Relaxed crystal structures

ScSbS3 (R-3), relaxed in r2SCAN+rVV10:
{"group": "R-3", "cell": {"a": 6.534, "c": 18.925}, "sites": [["Sc", "6c", 0, 0, 0.1583], ["Sb", "6c", 0, 0, 0.3659], ["S", "18f", 0.3197, 0.0121, 0.2437]]}

Sc3SbS6 (R-3), relaxed in r2SCAN+rVV10:
{"group": "R-3", "cell": {"a": 6.483, "c": 36.365}, "sites": [["Sc", "6c", 0, 0, 0.0809], ["Sc", "6c", 0, 0, 0.1732], ["Sc", "6c", 0, 0, 0.4259], ["Sb", "6c", 0, 0, 0.3178], ["S", "18f", 0.6478, 0.6778, 0.0462], ["S", "18f", 0.6893, -0.0012, 0.1268]]}

Y3SbS6 (R-3), relaxed in r2SCAN+rVV10:
{"group": "R-3", "cell": {"a": 6.912, "c": 36.708}, "sites": [["Y", "6c", 0, 0, 0.0742], ["Y", "6c", 0, 0, 0.1753], ["Y", "6c", 0, 0, 0.4265], ["Sb", "6c", 0, 0, 0.3287], ["S", "18f", 0.6319, 0.6759, 0.0414], ["S", "18f", 0.7011, 0.0034, 0.1248]]}

Sc2AlSbS6 (R-3), relaxed in r2SCAN+rVV10:
{"group": "R-3", "cell": {"a": 6.339, "c": 36.676}, "sites": [["Sc", "6c", 0, 0, 0.0853], ["Al", "6c", 0, 0, 0.1724], ["Sc", "6c", 0, 0, 0.4291], ["Sb", "6c", 0, 0, 0.3131], ["S", "18f", 0.6487, 0.6787, 0.0493], ["S", "18f", 0.6934, 0.0119, 0.1306]]}

Sc3SbS6 (P-3), relaxed in r2SCAN+rVV10:
{"group": "P-3", "cell": {"a": 6.432, "c": 12.616}, "sites": [["Sc", "2d", "2/3", "1/3", 0.2567], ["Sc", "2d", "2/3", "1/3", 0.5194], ["Sc", "2c", 0, 0, 0.2783], ["Sb", "2d", "1/3", "2/3", 0.0708], ["S", "6g", 0.3214, 0.013, 0.1492], ["S", "6g", 0.3507, 0.3275, 0.385]]}

W7Sb4S14 (P-3), relaxed in r2SCAN+rVV10:
{"group": "P-3", "cell": {"a": 8.368, "c": 18}, "sites": [["W", "2d", "1/3", "2/3", 0.3261], ["W", "6g", 0.6191, 0.5239, 0.3263], ["W", "6g", 0.0472, 0.8091, 0.3268], ["Sb", "2d", "1/3", "2/3", 0.0492], ["Sb", "6g", 0.3393, 0.1757, 0.0423], ["S", "2d", "2/3", "1/3", 0.239], ["S", "6g", 0.9536, 0.1905, 0.24], ["S", "6g", 0.3809, 0.4756, 0.2392], ["S", "2d", "2/3", "1/3", 0.4131], ["S", "6g", 0.9527, 0.191, 0.4136], ["S", "6g", 0.3814, 0.4768, 0.4132]]}

W4Mo3Sb4S14 (P-3), relaxed in r2SCAN:
{"group": "P-3", "cell": {"a": 8.401, "c": 19.016}, "sites": [["W", "2d", "1/3", "2/3", 0.3285], ["Mo", "6g", 0.6189, 0.5227, 0.3287], ["W", "6g", 0.0485, 0.8108, 0.3285], ["Sb", "2d", "2/3", "1/3", 0.04], ["Sb", "6g", 0.6685, 0.8341, 0.0422], ["S", "2d", "2/3", "1/3", 0.247], ["S", "6g", 0.9513, 0.1898, 0.2465], ["S", "6g", 0.38, 0.4756, 0.2467], ["S", "2d", "2/3", "1/3", 0.4108], ["S", "6g", 0.9515, 0.1896, 0.4104], ["S", "6g", 0.3795, 0.4754, 0.4104]]}
